Relaxed surfaces of PtFe3 (Pm-3n)

Miller indices refer to the conventional cell with roughly a = 4.8 Å. A slab's termination, or an adsorbate's site, needn't be the most stable one. Unless it was free, the lattice is the bulk crystal's, which may come from another functional.

A (100) slab (18 Fe and 6 Pt atoms, net moment 56.3 μB), relaxed in r2SCAN+rVV10 with the first 8 atoms held:
24
Lattice="4.7071 0 0 0 4.7071 0 0 0 27.1644" pbc="T T F"
Pt 0 0 11.817
Fe 2.354 1.177 11.817
Fe 2.354 3.53 11.817
Fe 0 2.354 12.994
Fe 1.177 0 14.171
Fe 3.53 0 14.171
Pt 2.354 2.354 14.171
Fe 0 2.354 15.347
Pt 0 0 7.183
Fe 2.354 1.167 7.24
Fe 2.354 3.54 7.24
Fe 0 2.354 8.108
Fe 1.178 0 9.5
Fe 3.529 0 9.5
Pt 2.354 2.354 9.486
Fe 0 2.354 10.583
Pt 0 0 16.509
Fe 2.354 1.181 16.535
Fe 2.354 3.527 16.535
Fe 0 2.354 17.721
Fe 1.179 0 18.831
Fe 3.528 0 18.831
Pt 2.354 2.354 18.949
Fe 0 2.354 19.995

A (100) slab (36 Fe and 12 Pt atoms, net moment 112.9 μB), relaxed in r2SCAN+rVV10 with the first 18 atoms held:
48
Lattice="4.7071 0 0 0 9.4141 0 0 0 28.3412" pbc="T T F"
Fe 2.354 0 11.817
Fe 2.354 4.707 11.817
Fe 0 1.177 12.994
Pt 2.354 2.354 12.994
Fe 0 3.53 12.994
Fe 0 5.884 12.994
Pt 2.354 7.061 12.994
Fe 0 8.237 12.994
Fe 2.354 0 14.171
Fe 2.354 4.707 14.171
Pt 0 0 15.347
Fe 1.177 2.354 15.347
Fe 3.53 2.354 15.347
Pt 0 4.707 15.347
Fe 1.177 7.061 15.347
Fe 3.53 7.061 15.347
Fe 2.354 0 16.524
Fe 2.354 4.707 16.524
Fe 2.354 0 7.167
Fe 0 1.155 8.338
Pt 2.354 2.329 8.313
Pt 2.354 7.085 8.313
Fe 0 8.259 8.338
Fe 0 3.495 8.414
Fe 0 5.919 8.414
Fe 2.354 4.707 9.276
Fe 2.354 0 9.449
Pt 0 0 10.667
Fe 1.176 2.355 10.659
Fe 3.531 2.355 10.659
Pt 0 4.707 10.656
Fe 1.176 7.059 10.659
Fe 3.531 7.059 10.659
Fe 0 1.181 17.69
Pt 2.354 2.344 17.675
Fe 0 3.537 17.692
Fe 0 5.877 17.692
Pt 2.354 7.07 17.675
Fe 0 8.234 17.69
Fe 2.354 4.707 18.883
Fe 2.354 0 19.063
Pt 0 0 19.997
Fe 1.172 2.39 19.957
Fe 3.535 2.39 19.957
Fe 1.172 7.024 19.957
Fe 3.535 7.024 19.957
Pt 0 4.707 20.124
Fe 2.354 4.707 21.165

A (110) slab (48 Fe and 16 Pt atoms, net moment 151.9 μB), relaxed in r2SCAN+rVV10:
64
Lattice="4.7071 0 0 0 13.3136 0 0 0 27.5336" pbc="T T F"
Fe 3.53 4.993 7.515
Fe 1.177 11.649 7.515
Fe 0.046 0.892 7.992
Fe 2.4 2.437 7.992
Fe 4.661 7.548 7.992
Fe 2.307 9.094 7.992
Pt 2.423 0.057 8.736
Pt 0.069 3.272 8.736
Pt 2.284 6.713 8.736
Pt 4.638 9.929 8.736
Fe 2.342 4.152 9.582
Fe 0.011 5.833 9.582
Fe 2.365 10.809 9.582
Fe 4.696 12.49 9.582
Fe 1.247 1.639 10.479
Fe 3.601 1.689 10.479
Fe 1.106 8.346 10.479
Fe 3.46 8.296 10.479
Fe 0.013 4.158 11.261
Fe 2.341 5.827 11.261
Fe 4.694 10.815 11.261
Fe 2.366 12.484 11.261
Pt 2.369 3.34 12.101
Pt 4.692 6.646 12.101
Pt 2.338 9.996 12.101
Pt 0.015 13.302 12.101
Fe 2.371 0.827 12.935
Fe 0.018 2.501 12.935
Fe 2.336 7.484 12.935
Fe 4.69 9.158 12.935
Fe 1.177 4.993 13.765
Fe 3.53 4.993 13.769
Fe 1.177 11.649 13.769
Fe 3.53 11.649 13.765
Fe 0.018 0.827 14.598
Fe 2.371 2.501 14.598
Fe 4.69 7.484 14.598
Fe 2.336 9.158 14.598
Pt 0.015 3.34 15.432
Pt 2.338 6.646 15.432
Pt 4.692 9.996 15.432
Pt 2.369 13.302 15.432
Fe 2.366 4.158 16.273
Fe 4.694 5.827 16.273
Fe 2.341 10.815 16.273
Fe 0.013 12.484 16.273
Fe 3.601 1.639 17.055
Fe 1.247 1.689 17.055
Fe 1.106 8.296 17.055
Fe 3.46 8.346 17.055
Fe 4.696 4.152 17.952
Fe 2.365 5.833 17.952
Fe 0.011 10.809 17.952
Fe 2.342 12.49 17.952
Pt 0.069 0.057 18.798
Pt 2.423 3.272 18.798
Pt 4.638 6.713 18.798
Pt 2.284 9.929 18.798
Fe 2.4 0.892 19.542
Fe 0.046 2.437 19.542
Fe 2.307 7.548 19.542
Fe 4.661 9.094 19.542
Fe 1.177 4.993 20.018
Fe 3.53 11.649 20.018

A (210) slab (60 Fe and 20 Pt atoms, net moment 188.9 μB), relaxed in r2SCAN+rVV10:
80
Lattice="9.4141 0 0 0 10.5253 0 0 0 24.7453" pbc="T T F"
Pt 0 10.449 7.265
Fe 0 4.243 7.811
Fe 4.707 4.273 7.775
Fe 2.408 0.464 8.117
Fe 7.006 0.464 8.117
Pt 2.358 3.179 8.164
Pt 7.056 3.179 8.164
Fe 2.347 5.802 8.174
Fe 7.067 5.802 8.174
Fe 1.19 8.444 8.313
Fe 8.224 8.444 8.313
Fe 3.513 8.481 8.301
Fe 5.902 8.481 8.301
Fe 0 2.097 8.682
Fe 4.707 2.165 8.68
Pt 0 6.348 9.15
Pt 4.707 6.371 9.12
Fe 4.707 10.483 9.547
Fe 0 0.006 9.808
Fe 2.366 1.545 10.209
Fe 7.048 1.545 10.209
Fe 1.177 4.217 10.265
Fe 3.531 4.236 10.26
Fe 5.883 4.236 10.26
Fe 8.237 4.217 10.265
Fe 2.35 6.829 10.283
Fe 7.064 6.829 10.283
Pt 2.352 9.478 10.336
Pt 7.062 9.478 10.336
Fe 4.707 8.452 10.812
Fe 0 8.433 10.859
Pt 0 2.114 11.309
Pt 4.707 2.092 11.262
Fe 4.707 6.321 11.818
Fe 0 6.312 11.85
Fe 2.354 2.635 12.328
Fe 7.06 2.635 12.328
Fe 3.54 0.001 12.357
Fe 5.874 0.001 12.357
Pt 2.354 5.263 12.373
Pt 7.061 5.263 12.373
Fe 2.353 7.891 12.417
Fe 7.061 7.891 12.417
Fe 1.167 10.524 12.388
Fe 8.247 10.524 12.388
Fe 0 4.205 12.927
Fe 4.707 4.214 12.895
Pt 4.707 8.412 13.436
Pt 0 8.433 13.483
Fe 0 2.074 13.933
Fe 4.707 2.092 13.887
Pt 2.355 1.048 14.409
Pt 7.059 1.048 14.409
Fe 2.357 3.696 14.462
Fe 7.057 3.696 14.462
Fe 1.176 6.289 14.486
Fe 3.53 6.308 14.48
Fe 5.884 6.308 14.48
Fe 8.239 6.289 14.486
Fe 2.341 8.981 14.536
Fe 7.073 8.981 14.536
Fe 4.707 10.519 14.937
Fe 0 0.042 15.198
Pt 0 4.154 15.626
Pt 4.707 4.177 15.596
Fe 0 8.36 16.065
Fe 4.707 8.428 16.063
Fe 1.195 2.044 16.445
Fe 8.22 2.044 16.445
Fe 3.517 2.081 16.432
Fe 5.897 2.081 16.432
Fe 2.36 4.723 16.571
Fe 7.054 4.723 16.571
Pt 2.349 7.346 16.582
Pt 7.065 7.346 16.582
Fe 2.299 10.061 16.628
Fe 7.115 10.061 16.628
Fe 4.707 6.282 16.934
Fe 0 6.253 16.97
Pt 4.707 0.077 17.48

A (211) slab (36 Fe and 12 Pt atoms, net moment 113.6 μB), relaxed in r2SCAN+rVV10:
48
Lattice="6.6568 0 0 0 8.1529 0 0 0 24.7891" pbc="T T F"
Fe 2.29 3.627 7.247
Fe 4.367 7.703 7.247
Fe 1.743 0.584 7.534
Fe 4.914 4.66 7.534
Pt 6.617 2.672 7.653
Pt 0.04 6.748 7.653
Fe 4.022 2.09 8.072
Fe 2.635 6.166 8.072
Fe 5.788 0.708 9.015
Fe 0.869 4.785 9.015
Fe 1.681 1.981 9.47
Fe 4.976 6.058 9.47
Pt 3.321 4.075 9.558
Pt 3.336 8.151 9.558
Fe 5.83 3.416 9.989
Fe 0.826 7.492 9.989
Fe 4.169 2.048 10.973
Fe 2.487 6.124 10.973
Pt 0.004 1.358 11.419
Fe 1.66 3.388 11.426
Pt 6.653 5.434 11.419
Fe 4.997 7.464 11.426
Fe 2.497 0.686 11.932
Fe 4.16 4.763 11.932
Fe 5.825 3.39 12.857
Fe 0.832 7.467 12.857
Fe 4.988 0.689 13.363
Pt 3.333 2.719 13.37
Fe 1.668 4.765 13.363
Pt 3.324 6.795 13.37
Fe 0.841 2.029 13.816
Fe 5.816 6.105 13.816
Fe 2.502 0.661 14.8
Fe 4.155 4.737 14.8
Pt 6.649 0.002 15.231
Pt 0.008 4.078 15.231
Fe 5.009 2.095 15.319
Fe 1.647 6.172 15.319
Fe 2.459 3.368 15.774
Fe 4.198 7.445 15.774
Fe 0.693 1.987 16.717
Fe 5.963 6.063 16.717
Pt 3.289 1.405 17.137
Pt 3.368 5.481 17.137
Fe 5.071 3.493 17.255
Fe 1.586 7.569 17.255
Fe 5.618 0.45 17.542
Fe 1.039 4.526 17.542

A (111) slab (48 Fe and 16 Pt atoms, net moment 152.3 μB), relaxed in r2SCAN+rVV10:
64
Lattice="6.6568 0 0 0 11.5299 0 0 0 25.0905" pbc="T T F"
Pt 6.651 11.522 7.253
Fe 2.573 0.37 7.844
Fe 5.037 2.049 7.848
Fe 6.13 6.242 7.847
Fe 5.707 9.067 7.825
Fe 2.303 3.101 7.873
Fe 1.534 7.978 7.868
Pt 6.647 3.878 8.483
Pt 3.343 9.587 8.51
Fe 4.082 4.348 9.05
Fe 1.769 5.82 9.052
Fe 4.19 7.124 9.062
Fe 4.975 0.065 9.164
Fe 0.879 1.408 9.157
Fe 0.765 10.052 9.16
Pt 3.343 1.936 9.852
Pt 6.644 7.662 9.874
Fe 5.839 2.403 10.515
Fe 1.674 3.881 10.485
Fe 5.782 5.278 10.501
Fe 2.512 8.129 10.498
Fe 5.005 9.615 10.525
Fe 2.484 11.05 10.513
Pt 0 0.001 11.203
Pt 3.326 5.764 11.173
Fe 4.157 0.47 11.87
Fe 1.66 1.935 11.856
Fe 4.167 3.365 11.868
Fe 0.813 6.237 11.872
Fe 4.99 7.699 11.879
Fe 0.851 9.116 11.868
Pt 0.009 3.847 12.541
Pt 3.32 9.605 12.549
Fe 5.828 1.452 13.221
Fe 2.477 4.336 13.223
Fe 4.996 5.752 13.212
Fe 2.515 7.214 13.218
Fe 5.818 10.087 13.223
Fe 1.668 11.517 13.235
Pt 3.329 1.921 13.888
Pt 0.002 7.688 13.918
Fe 0.844 2.402 14.577
Fe 4.981 3.837 14.565
Fe 0.817 5.322 14.593
Fe 4.203 8.174 14.589
Fe 1.655 9.571 14.605
Fe 4.146 11.048 14.576
Pt 3.341 5.79 15.217
Pt 6.642 11.516 15.239
Fe 2.449 0.514 15.933
Fe 5.01 1.857 15.926
Fe 2.563 3.4 15.931
Fe 5.796 6.327 16.028
Fe 1.559 7.632 16.038
Fe 5.903 9.104 16.041
Pt 6.642 3.864 16.581
Pt 3.338 9.574 16.608
Fe 0.755 1.552 17.247
Fe 1.794 5.474 17.222
Fe 3.856 7.21 17.243
Fe 1.025 10.351 17.217
Fe 4.948 11.403 17.242
Fe 4.278 4.384 17.266
Pt 3.334 1.929 17.838

A (310) slab (42 Fe and 14 Pt atoms, net moment 132.7 μB), relaxed in r2SCAN+rVV10:
56
Lattice="4.7071 0 0 0 14.8851 0 0 0 24.6395" pbc="T T F"
Fe 2.299 0.474 7.487
Fe 0.573 12.761 7.499
Fe 4.694 4.141 7.613
Pt 2.338 3.035 7.867
Pt 0.014 10.312 8
Fe 4.692 1.924 8.236
Fe 2.345 5.604 8.229
Fe 1.193 8.17 8.758
Fe 3.481 8.164 8.765
Fe 2.372 10.767 8.868
Fe 4.699 14.583 8.993
Pt 2.394 13.364 9.134
Pt 4.7 5.991 9.271
Fe 2.356 1.107 9.673
Fe 4.695 12.319 9.773
Fe 1.175 3.743 10.097
Fe 3.529 3.739 10.096
Fe 2.346 6.321 10.465
Fe 4.695 10.05 10.518
Pt 0.007 1.506 10.823
Pt 2.345 8.962 10.93
Fe 2.35 11.552 11.16
Fe 4.699 7.82 11.256
Fe 1.207 14.115 11.475
Fe 3.543 14.125 11.499
Fe 2.36 1.872 11.925
Fe 4.705 5.577 11.931
Pt 2.354 4.466 12.32
Pt 0 11.908 12.32
Fe 0.002 3.355 12.709
Fe 2.347 7.059 12.715
Fe 1.164 9.691 13.14
Fe 3.5 9.701 13.164
Fe 0.008 1.111 13.384
Fe 2.357 12.264 13.48
Pt 2.362 14.854 13.709
Pt 4.7 7.425 13.816
Fe 0.013 13.766 14.121
Fe 2.361 2.61 14.174
Fe 1.178 5.192 14.543
Fe 3.533 5.188 14.542
Fe 0.012 11.497 14.866
Fe 2.352 7.824 14.966
Pt 0.007 2.94 15.369
Pt 2.313 10.452 15.506
Fe 0.008 9.233 15.646
Fe 2.335 13.049 15.772
Fe 1.226 0.767 15.874
Fe 3.514 0.761 15.881
Fe 2.362 3.327 16.41
Fe 0.015 7.007 16.404
Pt 4.693 13.504 16.639
Pt 2.369 5.896 16.773
Fe 0.014 4.79 17.026
Fe 4.134 11.055 17.14
Fe 2.408 8.457 17.153

A (321) slab (54 Fe and 18 Pt atoms, net moment 170.6 μB), relaxed in r2SCAN+rVV10:
72
Lattice="8.1529 0 0 2.7176 10.1684 0 0 0 24.9131" pbc="T T F"
Fe 3.269 8.011 7.215
Fe 4.87 5.565 7.346
Fe 7.7 1.613 7.524
Pt 9.404 9.466 7.522
Fe 8.93 6.876 7.58
Pt 5.387 9.517 7.557
Fe 4.692 1.028 7.673
Fe 3.577 3.486 7.818
Fe 8.791 4.055 8.275
Fe 2.07 1.72 8.429
Fe 6.132 3.198 8.573
Pt 2.716 5.758 8.582
Pt 6.908 5.751 8.648
Fe 7.41 8.33 8.664
Fe 4.738 7.442 8.969
Fe 3.4 10.036 9.045
Fe 6.05 0.599 9.623
Fe 10.21 8.173 9.64
Fe 4.807 4.692 9.935
Pt 4.069 2.202 9.979
Pt 8.124 2.188 9.98
Fe 6.123 9.816 9.99
Fe 1.994 3.826 10.222
Fe 8.87 6.35 10.272
Fe 7.477 4.54 10.901
Fe 6.135 7.059 10.852
Fe 3.402 6.152 11.146
Fe 2.032 1.099 11.23
Pt 4.086 8.701 11.198
Pt 8.155 8.713 11.178
Fe 7.461 0.181 11.511
Fe 6.111 2.731 11.536
Fe 3.384 3.461 12.149
Fe 4.753 0.909 12.154
Fe 2.044 7.61 12.428
Fe 8.827 2.558 12.485
Pt 1.359 5.084 12.457
Pt 5.435 5.084 12.457
Fe 7.486 6.708 12.764
Fe 6.118 9.259 12.759
Fe 4.759 7.437 13.377
Fe 3.409 9.988 13.403
Pt 2.716 1.455 13.735
Pt 6.784 1.467 13.715
Fe 8.839 9.069 13.683
Fe 7.468 4.017 13.767
Fe 3.394 5.628 14.012
Fe 4.736 3.109 14.062
Fe 2.001 3.819 14.641
Fe 8.877 6.342 14.691
Fe 4.748 0.353 14.924
Pt 2.746 7.981 14.933
Pt 6.802 7.966 14.934
Fe 6.063 5.477 14.978
Fe 0.661 1.995 15.273
Fe 4.821 9.569 15.29
Fe 7.47 0.132 15.868
Fe 6.132 2.727 15.944
Fe 3.46 1.839 16.249
Pt 3.962 4.417 16.265
Pt 8.155 4.41 16.332
Fe 4.739 6.971 16.34
Fe 8.8 8.449 16.484
Fe 2.079 6.113 16.639
Fe 7.293 6.683 17.095
Fe 6.179 9.14 17.24
Fe 1.94 3.292 17.333
Pt 1.467 0.703 17.391
Pt 5.483 0.651 17.357
Fe 3.171 8.555 17.389
Fe 6 4.604 17.567
Fe 7.601 2.157 17.698

A (221) slab (42 Fe and 14 Pt atoms, net moment 133.3 μB), relaxed in r2SCAN+rVV10 with the first 20 atoms held:
56
Lattice="6.6568 0 0 3.3284 9.9852 0 0 0 24.8109" pbc="T T F"
Fe 0.832 0.277 10.64
Fe 2.496 5.27 10.64
Pt 3.328 7.766 10.64
Fe 4.993 3.883 11.033
Pt 3.328 0 11.425
Fe 2.496 2.496 11.425
Fe 7.489 7.489 11.425
Fe 4.993 6.102 11.817
Pt 6.657 2.219 12.209
Fe 7.489 4.715 12.209
Fe 9.153 9.708 12.209
Fe 4.993 8.321 12.602
Fe 4.16 1.942 12.994
Pt 3.328 4.438 12.994
Fe 2.496 6.934 12.994
Fe 1.664 0.555 13.386
Fe 5.825 4.16 13.778
Pt 6.657 6.657 13.778
Fe 7.489 9.153 13.778
Fe 1.664 2.774 14.171
Fe 1.725 2.434 7.353
Fe 6.116 6.353 7.521
Fe 4.3 1.331 7.569
Pt 6.651 8.864 7.623
Fe 8.223 4.827 7.992
Fe 5.795 3.726 8.224
Pt 6.614 1.089 8.342
Fe 4.076 8.638 8.265
Fe 8.365 7.125 8.716
Pt 3.393 3.37 8.999
Fe 4.168 5.878 8.986
Fe 2.543 0.852 9.06
Fe 8.322 9.375 9.488
Fe 7.455 3.071 9.847
Fe 5.76 8.051 9.848
Pt 6.637 5.565 9.892
Fe 4.971 1.655 10.269
Fe 4.188 6.382 14.542
Fe 5.845 1.384 14.578
Pt 3.329 8.889 14.552
Fe 8.33 5.023 14.934
Pt 3.313 1.088 15.31
Fe 4.126 3.586 15.362
Fe 5.758 8.593 15.352
Fe 8.363 7.26 15.739
Fe 5.858 5.775 16.131
Fe 0.849 0.774 16.231
Pt 6.695 3.33 16.167
Fe 8.402 9.548 16.511
Pt 3.358 5.52 16.844
Fe 2.407 2.932 16.945
Fe 4.082 8.012 16.945
Fe 4.878 1.945 17.168
Pt 6.662 7.78 17.549
Fe 7.661 5.338 17.568
Fe 2.821 0.314 17.662
